Relaxed point defects in Mg2Ge2AlP5 (I-4)

Each is one defect in a periodic cell, named by the atoms that it adds and removes. Nearby atoms may have rearranged, and its site needn't be the most stable one. Unless it was free, the lattice is the bulk crystal's, which may come from another functional.

One interstitial Ge atom (Al16Ge33Mg32P80, charge +3, atomic moments summing to 0.5 μB), relaxed in r2SCAN:
161
Lattice="11.3797 0 0 0 11.3797 0 2.8449 2.8449 26.8335" pbc="T T T"
P 4.172 4.192 1.345
P 1.518 7.19 1.345
P 1.525 1.496 1.354
P 7.211 1.5 1.354
P 9.862 4.184 1.357
P 7.208 7.199 1.357
P 4.166 9.887 1.355
P 9.86 9.883 1.354
Al 5.684 2.843 2.587
Al 11.385 2.835 2.595
Al 2.845 5.691 2.634
Al 8.535 5.691 2.637
Al 5.686 8.548 2.597
Al 11.386 8.54 2.587
Al 8.535 11.381 2.649
Al 2.845 11.381 2.661
P 10.076 1.346 3.922
P 4.372 1.375 3.923
P 1.331 4.32 3.905
P 7.004 4.328 3.901
P 4.36 7.061 3.905
P 10.067 7.054 3.899
P 1.32 10.007 3.925
P 6.996 10.037 3.923
Mg 8.525 2.827 5.224
Ge 5.669 5.681 5.228
Ge 11.4 5.7 5.228
Mg 8.546 8.555 5.224
Mg 2.84 2.84 5.278
Mg 2.851 8.54 5.278
Ge 5.683 11.4 5.284
Ge 11.389 11.363 5.284
P 4.309 4.414 6.647
P 10.026 4.374 6.586
P 1.384 6.965 6.646
P 7.045 7.006 6.584
P 1.395 1.272 6.657
P 7.096 1.311 6.661
P 4.299 10.108 6.656
P 9.978 10.07 6.661
Ge 8.536 5.69 7.73
Ge 2.848 5.691 7.934
Ge 8.538 11.381 7.941
Mg 5.61 2.803 8.013
Mg 11.395 2.833 8.026
Mg 5.678 8.547 8.025
Mg 11.464 8.577 8.012
Ge 2.847 11.38 7.968
P 9.825 1.368 9.331
P 1.628 4.255 9.316
P 7.361 4.27 9.329
P 4.065 7.128 9.317
P 9.712 7.113 9.327
P 7.248 10.014 9.328
P 4.089 1.395 9.386
P 1.603 9.987 9.384
Ge 8.551 2.663 10.736
Ge 2.854 2.851 10.708
Mg 5.546 5.703 10.683
Mg 11.527 5.68 10.682
Ge 2.835 8.531 10.707
Ge 8.52 8.718 10.732
Mg 5.67 11.377 10.733
Mg 11.402 11.384 10.734
Ge 8.538 5.691 10.845
P 7.086 1.544 12.117
P 1.413 1.618 12.06
P 4.27 4.093 12.078
P 9.942 4.084 12.064
P 1.419 7.289 12.078
P 7.131 7.298 12.062
P 4.278 9.762 12.059
P 9.982 9.837 12.116
Mg 2.843 5.691 13.429
Mg 2.843 11.379 13.419
Ge 5.672 2.836 13.456
Ge 11.466 2.813 13.54
Ge 11.396 8.544 13.455
Ge 5.604 8.566 13.539
Mg 8.534 11.38 13.499
Mg 8.534 5.69 13.683
P 6.907 4.24 14.826
P 12.66 4.299 14.813
P 4.407 7.083 14.813
P 10.161 7.141 14.826
P 6.942 9.948 14.811
P 12.651 9.97 14.778
P 4.414 12.789 14.776
P 10.127 12.81 14.812
Mg 2.855 2.833 16.166
Mg 8.536 2.841 16.184
Ge 5.676 5.685 16.196
Ge 11.399 5.702 16.197
Mg 2.834 8.549 16.166
Mg 8.533 8.539 16.185
Ge 5.676 11.388 16.165
Ge 11.401 11.377 16.168
P 4.244 4.434 17.507
P 9.945 4.449 17.488
P 7.129 6.931 17.494
P 12.831 6.949 17.511
P 4.25 10.137 17.489
P 9.948 10.143 17.484
P 7.126 12.618 17.488
P 12.827 12.625 17.496
Mg 5.692 2.837 18.809
Mg 11.384 2.846 18.8
Mg 5.686 8.535 18.8
Mg 11.378 8.543 18.809
Ge 2.845 5.687 18.901
Ge 8.536 5.686 18.889
Ge 2.847 11.376 18.894
Ge 8.536 11.376 18.888
P 7.248 4.235 20.176
P 12.934 4.237 20.184
P 4.135 7.14 20.182
P 9.82 7.143 20.174
P 7.244 9.926 20.172
P 12.936 9.93 20.182
P 4.134 12.827 20.18
P 9.825 12.831 20.17
Ge 2.844 2.841 21.538
Ge 8.537 2.841 21.534
Ge 2.847 8.537 21.539
Ge 8.534 8.537 21.535
Mg 11.378 11.382 21.549
Mg 5.693 5.688 21.551
Mg 11.376 5.692 21.55
Mg 5.691 11.377 21.55
P 4.204 4.158 22.895
P 9.893 4.158 22.895
P 7.175 7.223 22.896
P 12.863 7.223 22.895
P 4.208 9.848 22.9
P 9.896 9.848 22.895
P 7.173 12.912 22.895
P 12.86 12.912 22.899
Al 2.845 5.691 24.147
Al 8.536 5.692 24.15
Al 2.844 11.38 24.148
Al 8.536 11.381 24.146
Al 5.689 2.845 24.205
Al 11.378 2.847 24.207
Al 5.692 8.535 24.209
Al 11.381 8.537 24.205
P 7.04 4.361 25.452
P 12.73 4.362 25.453
P 4.341 7.017 25.454
P 10.034 7.021 25.455
P 7.041 10.056 25.455
P 12.728 10.052 25.456
P 4.34 12.71 25.453
P 10.03 12.708 25.456
Mg 2.846 2.847 26.816
Mg 8.535 2.846 26.817
Ge 5.691 5.688 26.808
Ge 11.381 5.689 26.81
Mg 2.844 8.531 26.815
Mg 8.538 8.54 26.815
Ge 5.69 11.384 26.809
Ge 11.382 11.383 26.811

One interstitial Ge atom (Al16Ge33Mg32P80, charge +1, atomic moments summing to 0.5 μB), relaxed in r2SCAN:
161
Lattice="11.3797 0 0 0 11.3797 0 2.8449 2.8449 26.8335" pbc="T T T"
P 1.522 1.5 1.338
P 7.219 1.499 1.345
P 4.167 4.193 1.336
P 9.849 4.194 1.345
P 1.514 7.194 1.331
P 4.176 9.877 1.33
P 7.205 7.194 1.352
P 9.865 9.877 1.351
Al 5.688 2.844 2.578
Al 11.381 2.85 2.578
Al 2.837 5.696 2.63
Al 8.523 5.69 2.647
Al 5.673 8.53 2.595
Al 11.398 8.543 2.595
Al 2.855 11.376 2.63
Al 8.548 11.382 2.645
P 4.373 1.362 3.889
P 10.094 1.352 3.895
P 1.32 4.33 3.889
P 6.978 4.338 3.898
P 4.347 7.048 3.905
P 10.094 7.028 3.889
P 1.344 10.024 3.906
P 6.978 10.044 3.89
Mg 8.535 8.535 5.111
Mg 2.846 2.846 5.227
Mg 8.536 2.844 5.193
Ge 5.584 5.62 5.27
Ge 11.396 5.675 5.272
Mg 2.845 8.536 5.284
Ge 5.676 11.397 5.273
Ge 11.483 11.45 5.271
P 7.048 1.366 6.594
P 10.029 4.319 6.587
P 7.091 6.94 6.587
P 9.978 10.126 6.589
P 1.458 1.338 6.666
P 4.232 4.354 6.668
P 1.395 6.962 6.653
P 4.297 10.108 6.652
Ge 8.566 5.553 7.908
Ge 8.531 8.531 7.907
Ge 8.51 11.514 7.916
Ge 2.825 5.671 7.986
Ge 2.866 11.401 7.982
Mg 5.661 2.849 8.063
Mg 11.411 2.84 8.063
Mg 5.604 8.537 8.069
Mg 11.464 8.53 8.07
P 4.104 1.407 9.39
P 9.796 1.425 9.362
P 1.585 4.285 9.39
P 7.278 4.266 9.357
P 4.08 7.077 9.378
P 9.705 7.095 9.435
P 1.612 9.993 9.373
P 7.36 9.977 9.436
Ge 2.844 2.846 10.734
Ge 8.535 2.847 10.719
Mg 5.707 5.694 10.737
Ge 2.845 8.536 10.729
Mg 11.369 11.376 10.737
Mg 11.407 5.677 10.778
Mg 5.662 11.396 10.78
Ge 8.543 8.542 11.011
P 1.412 1.59 12.072
P 7.124 1.588 12.082
P 4.277 4.103 12.07
P 9.945 4.106 12.081
P 1.411 7.3 12.081
P 4.278 9.772 12.082
P 7.066 7.222 12.211
P 10.011 9.86 12.223
Ge 5.685 2.843 13.439
Ge 11.38 2.85 13.439
Mg 2.847 5.697 13.425
Mg 2.839 11.374 13.425
Mg 8.549 5.655 13.511
Ge 5.648 8.52 13.504
Ge 11.424 8.552 13.509
Mg 8.516 11.42 13.516
P 6.935 4.243 14.808
P 12.645 4.274 14.77
P 4.385 7.107 14.832
P 10.142 7.116 14.804
P 6.926 9.953 14.805
P 12.682 9.967 14.835
P 4.423 12.796 14.769
P 10.135 12.828 14.811
Mg 2.845 2.847 16.125
Ge 5.678 5.681 16.148
Ge 11.395 5.687 16.149
Mg 8.534 8.535 16.141
Ge 5.679 11.388 16.148
Mg 8.535 2.847 16.165
Mg 2.844 8.535 16.213
Ge 11.394 11.394 16.155
P 4.249 4.433 17.486
P 9.95 4.446 17.48
P 7.125 6.93 17.472
P 12.807 6.926 17.511
P 4.266 10.144 17.505
P 9.945 10.14 17.471
P 7.122 12.628 17.481
P 12.825 12.642 17.49
Mg 5.689 2.843 18.787
Mg 11.379 2.848 18.788
Mg 5.699 8.529 18.785
Mg 11.371 8.542 18.786
Ge 2.844 5.675 18.874
Ge 8.537 5.691 18.858
Ge 2.848 11.389 18.87
Ge 8.532 11.377 18.858
P 7.246 4.244 20.161
P 12.932 4.237 20.179
P 4.134 7.136 20.161
P 9.822 7.14 20.164
P 7.247 9.93 20.166
P 12.935 9.935 20.163
P 4.136 12.83 20.177
P 9.822 12.825 20.161
Ge 2.847 2.845 21.523
Ge 8.536 2.847 21.509
Mg 5.691 5.691 21.529
Mg 11.377 5.693 21.532
Ge 2.845 8.535 21.509
Ge 8.535 8.534 21.515
Mg 5.693 11.378 21.533
Mg 11.378 11.38 21.53
P 4.207 4.16 22.888
P 9.894 4.156 22.884
P 7.174 7.223 22.885
P 12.865 7.225 22.883
P 4.203 9.846 22.883
P 9.895 9.846 22.886
P 7.178 12.916 22.883
P 12.863 12.912 22.887
Al 2.845 5.693 24.134
Al 8.534 5.69 24.133
Al 2.843 11.379 24.133
Al 8.536 11.381 24.133
Al 5.691 2.846 24.191
Al 11.38 2.846 24.192
Al 5.688 8.534 24.191
Al 11.38 8.535 24.191
P 7.042 4.36 25.445
P 12.729 4.363 25.444
P 4.337 7.022 25.446
P 10.029 7.019 25.442
P 7.039 10.051 25.44
P 12.725 10.053 25.445
P 4.339 12.709 25.44
P 10.034 12.707 25.445
Mg 2.845 2.845 26.808
Mg 8.543 2.846 26.808
Ge 5.689 5.69 26.797
Ge 11.378 5.691 26.799
Mg 8.536 8.537 26.808
Mg 14.216 8.536 26.809
Ge 5.689 11.38 26.795
Ge 11.379 11.38 26.809

P in place of one Mg atom (Al16Ge32Mg31P81, charge +3), relaxed in r2SCAN:
160
Lattice="11.3797 0 0 0 11.3797 0 2.8449 2.8449 26.8335" pbc="T T T"
Mg 0.01 5.71 -0.001
Mg 11.371 11.358 -0.002
P 1.53 1.493 1.35
P 7.196 1.501 1.374
P 4.186 4.188 1.375
P 9.851 4.195 1.351
P 1.528 7.215 1.406
P 7.21 7.187 1.38
P 4.171 9.882 1.38
P 9.855 9.853 1.406
Al 5.691 2.844 2.635
Al 11.381 2.845 2.552
Al 5.691 8.535 2.62
Al 2.881 5.708 2.656
Al 8.532 5.679 2.659
Al 11.38 8.533 2.673
Al 2.849 11.388 2.659
Al 8.5 11.36 2.656
P 10.034 1.39 3.877
P 1.349 4.298 3.879
P 4.362 1.353 3.967
P 7.021 4.335 3.968
P 10.062 6.988 3.991
P 4.387 7.062 3.969
P 6.994 10.008 3.971
P 1.319 10.078 3.991
Mg 8.509 2.786 5.263
Mg 2.876 2.901 5.264
Ge 11.468 5.627 5.266
Ge 5.704 5.696 5.321
Mg 8.534 8.517 5.295
Mg 2.849 8.551 5.295
Ge 5.678 11.374 5.323
Ge 11.296 11.441 5.265
P 1.378 6.961 6.634
P 10.008 10.106 6.635
P 7.068 1.31 6.678
P 1.273 1.459 6.748
P 10.106 4.233 6.748
P 4.318 4.378 6.677
P 7.144 6.932 6.705
P 4.239 10.135 6.707
Ge 2.807 5.658 7.884
Ge 8.578 11.41 7.884
P 11.381 2.848 8.021
Mg 11.384 8.534 8.028
Mg 5.692 2.843 8.105
Ge 8.551 5.677 8.095
Mg 5.693 8.533 8.108
Ge 2.832 11.395 8.091
P 9.969 1.548 9.261
P 1.419 4.141 9.261
P 4.013 7.017 9.345
P 7.374 10.051 9.344
P 4.081 1.426 9.401
P 7.3 4.265 9.399
P 9.818 7.123 9.37
P 1.57 9.947 9.368
Mg 5.663 5.688 10.722
Ge 2.84 8.511 10.718
Ge 8.542 8.554 10.718
Mg 5.723 11.382 10.722
Ge 2.78 2.756 10.764
Ge 8.601 2.934 10.76
Mg 11.34 5.708 10.76
Mg 11.424 11.358 10.759
P 7.169 1.587 12.019
P 4.215 4.104 12.018
P 7.092 7.292 12.018
P 4.29 9.777 12.015
P 1.387 1.552 12.13
P 9.994 4.134 12.13
P 1.428 7.262 12.059
P 9.953 9.804 12.057
Ge 5.691 2.846 13.384
Mg 8.511 5.734 13.432
Ge 5.689 8.534 13.422
Ge 11.38 8.534 13.427
Mg 2.872 11.334 13.433
Ge 11.382 2.845 13.497
Mg 2.842 5.686 13.455
Mg 8.54 11.381 13.455
P 6.926 4.285 14.723
P 4.457 12.786 14.724
P 12.646 4.271 14.797
P 4.43 7.116 14.757
P 10.121 7.118 14.762
P 6.95 9.952 14.756
P 12.639 9.95 14.76
P 10.115 12.798 14.796
Mg 2.872 2.83 16.118
Mg 8.509 2.859 16.117
Ge 5.683 5.693 16.127
Ge 11.376 5.698 16.143
Mg 2.845 8.533 16.132
Mg 8.537 8.537 16.133
Ge 5.7 11.377 16.127
Ge 11.389 11.373 16.141
P 4.256 4.439 17.458
P 9.929 4.444 17.453
P 7.127 6.934 17.456
P 12.817 6.942 17.468
P 4.255 10.137 17.455
P 9.947 10.13 17.465
P 7.126 12.63 17.459
P 12.833 12.625 17.457
Mg 5.691 2.845 18.779
Mg 11.379 2.844 18.756
Mg 5.691 8.535 18.768
Mg 11.38 8.534 18.784
Ge 8.538 11.383 18.85
Ge 2.843 5.684 18.85
Ge 8.529 5.69 18.855
Ge 2.851 11.377 18.858
P 4.134 7.135 20.149
P 7.245 4.24 20.161
P 12.932 4.237 20.151
P 9.821 7.136 20.159
P 7.247 9.934 20.151
P 12.939 9.93 20.16
P 4.136 12.829 20.161
P 9.828 12.83 20.152
Ge 2.842 2.846 21.512
Ge 8.539 2.844 21.511
Mg 5.686 5.691 21.529
Mg 11.381 5.687 21.527
Ge 2.849 8.53 21.511
Ge 8.534 8.538 21.51
Mg 5.694 11.379 21.53
Mg 11.378 11.379 21.528
P 4.199 4.159 22.892
P 9.898 4.154 22.889
P 7.172 7.228 22.887
P 12.868 7.22 22.891
P 4.206 9.844 22.888
P 9.893 9.847 22.893
P 7.179 12.913 22.893
P 12.864 12.913 22.889
Al 8.534 5.69 24.128
Al 2.845 11.379 24.134
Al 8.536 11.38 24.148
Al 5.687 2.846 24.194
Al 11.38 2.841 24.199
Al 2.844 5.69 24.151
Al 5.69 8.538 24.199
Al 11.383 8.533 24.195
P 7.041 4.363 25.452
P 12.728 4.351 25.472
P 4.342 7.028 25.472
P 10.026 7.017 25.452
P 12.734 10.049 25.46
P 7.036 10.051 25.471
P 4.337 12.708 25.46
P 10.035 12.707 25.472
Mg 8.528 2.845 26.815
Ge 5.701 5.694 26.808
Ge 11.369 5.687 26.807
Mg 8.542 8.534 26.816
Ge 5.688 11.39 26.819
Ge 11.383 11.368 26.82

P in place of one Mg atom (Al16Ge32Mg31P81, charge +1), loosely relaxed in r2SCAN:
160
Lattice="11.3797 0 0 0 11.3797 0 2.8449 2.8449 26.8335" pbc="T T T"
Ge 8.531 2.838 0
Mg 0.019 5.711 0.023
Mg 5.706 5.694 0.001
Ge 2.839 8.547 0.015
Ge 8.54 8.519 0.018
Mg 5.676 11.374 0.002
Mg 11.362 11.358 0.024
P 1.508 1.503 1.361
P 7.192 1.491 1.377
P 4.188 4.198 1.374
P 9.876 4.185 1.363
P 1.528 7.214 1.43
P 7.225 7.171 1.406
P 4.154 9.896 1.402
P 9.853 9.854 1.429
Al 5.689 2.845 2.646
Al 11.381 2.843 2.624
Al 5.69 8.535 2.625
Al 2.884 5.697 2.694
Al 8.568 5.656 2.697
Al 11.38 8.534 2.715
Al 2.813 11.411 2.697
Al 8.498 11.37 2.694
P 10.016 1.39 3.932
P 1.365 4.297 3.933
P 4.317 1.403 3.97
P 7.062 4.287 3.97
P 10.109 6.958 4.019
P 4.416 7.05 3.966
P 6.967 10.018 3.967
P 1.274 10.108 4.018
Ge 5.763 5.674 5.3
Mg 8.554 8.51 5.258
Mg 2.829 8.558 5.26
Ge 5.617 11.394 5.297
Mg 8.534 2.774 5.396
Mg 2.846 2.915 5.399
Ge 11.507 5.619 5.375
Ge 11.252 11.445 5.373
P 7.015 1.238 6.675
P 4.367 4.449 6.679
P 7.201 6.909 6.66
P 1.447 7.005 6.677
P 9.934 10.061 6.679
P 4.18 10.163 6.662
P 1.206 1.486 6.817
P 10.17 4.2 6.82
Mg 5.692 8.536 7.926
Ge 2.997 5.812 7.971
Ge 8.388 11.26 7.97
Mg 5.693 2.844 8.073
Ge 8.594 5.637 8.075
Mg 11.382 8.533 8.05
Ge 2.786 11.435 8.075
P 11.377 2.841 8.255
P 9.736 1.365 9.134
P 1.65 4.324 9.13
P 4.09 1.431 9.385
P 7.294 4.26 9.386
P 9.811 7.1 9.387
P 4.202 7.195 9.377
P 7.185 9.877 9.375
P 1.573 9.969 9.385
Ge 8.583 2.814 10.659
Ge 2.799 2.879 10.657
Mg 5.716 5.714 10.731
Mg 11.445 5.655 10.651
Ge 8.5 8.503 10.722
Ge 2.883 8.567 10.722
Mg 5.668 11.357 10.729
Mg 11.323 11.413 10.655
P 1.39 1.6 12.002
P 7.142 1.565 12.008
P 4.242 4.123 12.008
P 9.996 4.091 12.001
P 1.446 7.269 12.017
P 9.937 9.799 12.017
P 7.122 7.26 12.111
P 4.262 9.809 12.109
Ge 5.693 2.846 13.355
Ge 11.382 2.844 13.4
Mg 2.851 5.7 13.42
Mg 8.568 5.655 13.399
Ge 5.691 8.535 13.438
Ge 11.382 8.535 13.365
Mg 2.816 11.415 13.399
Mg 8.531 11.368 13.42
P 6.942 4.26 14.723
P 12.643 4.263 14.747
P 10.135 7.11 14.726
P 12.628 9.961 14.727
P 4.441 12.812 14.722
P 10.118 12.806 14.746
P 4.429 7.114 14.772
P 6.952 9.955 14.774
Mg 2.856 2.844 16.1
Mg 8.525 2.845 16.099
Ge 5.694 5.68 16.105
Ge 11.387 5.693 16.102
Mg 2.834 8.549 16.103
Mg 8.548 8.52 16.103
Ge 5.688 11.391 16.106
Ge 11.375 11.376 16.101
P 9.942 4.445 17.439
P 7.13 6.929 17.448
P 4.253 10.141 17.448
P 12.82 12.623 17.441
P 4.26 4.436 17.454
P 12.818 6.939 17.451
P 9.946 10.129 17.451
P 7.122 12.633 17.456
Mg 11.379 2.843 18.748
Mg 5.692 8.535 18.749
Mg 5.691 2.846 18.775
Ge 2.849 5.69 18.836
Ge 8.539 5.688 18.839
Mg 11.382 8.533 18.765
Ge 2.844 11.381 18.84
Ge 8.535 11.378 18.835
P 12.934 4.241 20.145
P 4.139 7.138 20.149
P 7.247 9.929 20.149
P 9.825 12.827 20.148
P 7.251 4.244 20.158
P 9.827 7.135 20.155
P 12.937 9.93 20.154
P 4.13 12.828 20.158
Ge 2.84 2.847 21.51
Ge 8.537 2.842 21.511
Mg 5.691 5.692 21.53
Mg 11.384 5.686 21.529
Ge 2.851 8.533 21.508
Ge 8.537 8.535 21.509
Mg 5.692 11.379 21.525
Mg 11.378 11.378 21.525
P 4.201 4.159 22.894
P 9.897 4.152 22.894
P 7.176 7.229 22.894
P 12.87 7.221 22.893
P 4.207 9.847 22.892
P 9.894 9.847 22.897
P 7.176 12.912 22.896
P 12.861 12.912 22.891
Al 8.535 5.689 24.145
Al 2.844 11.379 24.147
Al 5.684 2.844 24.207
Al 11.376 2.837 24.212
Al 2.845 5.69 24.161
Al 5.694 8.542 24.211
Al 11.386 8.534 24.206
Al 8.535 11.379 24.158
P 12.726 4.349 25.477
P 7.037 4.362 25.462
P 4.344 7.03 25.476
P 10.035 7.014 25.463
P 7.037 10.058 25.485
P 12.736 10.05 25.473
P 4.332 12.709 25.473
P 10.034 12.699 25.485
Ge 5.695 5.695 26.83

P in place of one Mg atom (Al16Ge32Mg31P81, charge +2, atomic moments summing to 0.5 μB), relaxed in r2SCAN:
160
Lattice="11.3797 0 0 0 11.3797 0 2.8449 2.8449 26.8335" pbc="T T T"
Mg 0.016 5.711 0.008
Ge 2.84 8.546 -0.002
Ge 8.539 8.52 -0.001
Mg 11.365 11.359 0.008
P 1.518 1.498 1.352
P 7.194 1.495 1.372
P 4.187 4.194 1.371
P 9.864 4.192 1.351
P 1.528 7.215 1.416
P 7.218 7.18 1.391
P 4.162 9.889 1.388
P 9.853 9.854 1.414
Al 5.691 2.845 2.635
Al 11.381 2.845 2.582
Al 5.69 8.536 2.621
Al 2.884 5.704 2.672
Al 8.55 5.668 2.674
Al 11.379 8.534 2.69
Al 2.832 11.4 2.674
Al 8.5 11.365 2.672
P 10.026 1.391 3.901
P 1.357 4.299 3.901
P 4.343 1.378 3.963
P 7.041 4.312 3.963
P 10.084 6.975 4.001
P 4.402 7.057 3.968
P 6.981 10.013 3.968
P 1.297 10.093 4
Mg 8.519 2.782 5.323
Mg 2.863 2.907 5.322
Ge 11.488 5.627 5.314
Ge 5.735 5.684 5.308
Mg 8.545 8.515 5.278
Mg 2.838 8.555 5.278
Ge 5.647 11.384 5.309
Ge 11.274 11.442 5.314
P 7.041 1.275 6.675
P 4.343 4.411 6.675
P 7.172 6.921 6.681
P 1.414 6.98 6.658
P 4.212 10.147 6.684
P 9.971 10.088 6.659
P 1.243 1.471 6.774
P 10.14 4.218 6.776
Ge 2.907 5.734 7.93
Ge 8.478 11.335 7.932
Mg 5.692 8.533 8.026
Mg 11.382 8.533 8.038
Mg 5.693 2.845 8.088
P 11.383 2.845 8.126
Ge 8.574 5.655 8.081
Ge 2.81 11.415 8.081
P 9.834 1.434 9.214
P 1.554 4.255 9.212
P 4.087 1.428 9.391
P 7.298 4.262 9.392
P 4.108 7.109 9.362
P 9.815 7.11 9.377
P 1.569 9.959 9.375
P 7.274 9.96 9.361
Ge 2.795 2.819 10.71
Ge 8.586 2.867 10.71
Mg 5.692 5.703 10.727
Mg 11.392 5.688 10.713
Ge 2.859 8.542 10.721
Ge 8.519 8.526 10.721
Mg 5.692 11.366 10.726
Mg 11.372 11.378 10.715
P 7.151 1.572 12.017
P 4.231 4.116 12.016
P 1.436 7.271 12.043
P 9.944 9.796 12.043
P 1.389 1.579 12.061
P 9.992 4.109 12.059
P 7.106 7.277 12.069
P 4.274 9.793 12.066
Ge 5.691 2.846 13.371
Ge 11.38 2.845 13.446
Mg 2.844 5.693 13.44
Mg 8.539 5.692 13.417
Ge 5.689 8.536 13.436
Ge 11.382 8.535 13.406
Mg 2.842 11.377 13.417
Mg 8.536 11.374 13.44
P 6.933 4.27 14.727
P 10.127 7.11 14.748
P 12.635 9.958 14.749
P 4.449 12.8 14.726
P 12.64 4.266 14.774
P 4.428 7.113 14.767
P 6.952 9.954 14.768
P 10.119 12.801 14.773
Mg 2.863 2.837 16.111
Mg 8.517 2.85 16.11
Ge 5.689 5.687 16.119
Ge 11.381 5.695 16.128
Mg 2.84 8.541 16.121
Mg 8.542 8.527 16.12
Ge 5.693 11.382 16.119
Ge 11.38 11.374 16.127
P 9.935 4.442 17.449
P 4.258 4.438 17.458
P 7.129 6.931 17.455
P 12.819 6.941 17.463
P 4.254 10.138 17.455
P 9.944 10.128 17.462
P 7.123 12.631 17.459
P 12.825 12.626 17.451
Mg 5.691 2.845 18.778
Mg 11.379 2.844 18.756
Ge 2.847 5.687 18.845
Ge 8.536 5.688 18.849
Mg 5.692 8.534 18.761
Mg 11.381 8.534 18.776
Ge 2.846 11.379 18.849
Ge 8.535 11.381 18.845
P 12.934 4.239 20.15
P 7.249 4.242 20.16
P 4.138 7.136 20.15
P 9.824 7.136 20.159
P 7.246 9.932 20.152
P 12.939 9.93 20.159
P 4.133 12.828 20.159
P 9.825 12.828 20.152
Ge 2.842 2.846 21.511
Ge 8.538 2.843 21.512
Mg 5.689 5.691 21.53
Mg 11.383 5.687 21.528
Ge 2.85 8.531 21.51
Ge 8.536 8.537 21.51
Mg 5.693 11.38 21.528
Mg 11.378 11.379 21.527
P 4.2 4.159 22.892
P 9.898 4.154 22.891
P 7.173 7.228 22.89
P 12.869 7.22 22.891
P 4.207 9.846 22.889
P 9.894 9.847 22.895
P 7.178 12.912 22.894
P 12.864 12.911 22.89
Al 8.535 5.691 24.135
Al 2.846 11.379 24.14
Al 5.686 2.845 24.199
Al 11.378 2.839 24.203
Al 2.845 5.69 24.154
Al 5.692 8.54 24.204
Al 11.385 8.534 24.2
Al 8.536 11.38 24.153
P 7.04 4.363 25.455
P 12.727 4.351 25.471
P 4.343 7.029 25.472
P 10.032 7.016 25.456
P 12.736 10.049 25.464
P 7.037 10.054 25.476
P 4.335 12.71 25.466
P 10.035 12.703 25.477
Ge 5.698 5.694 26.817
Ge 11.373 5.684 26.818
Mg 8.548 8.537 26.823
Mg 8.524 14.221 26.822
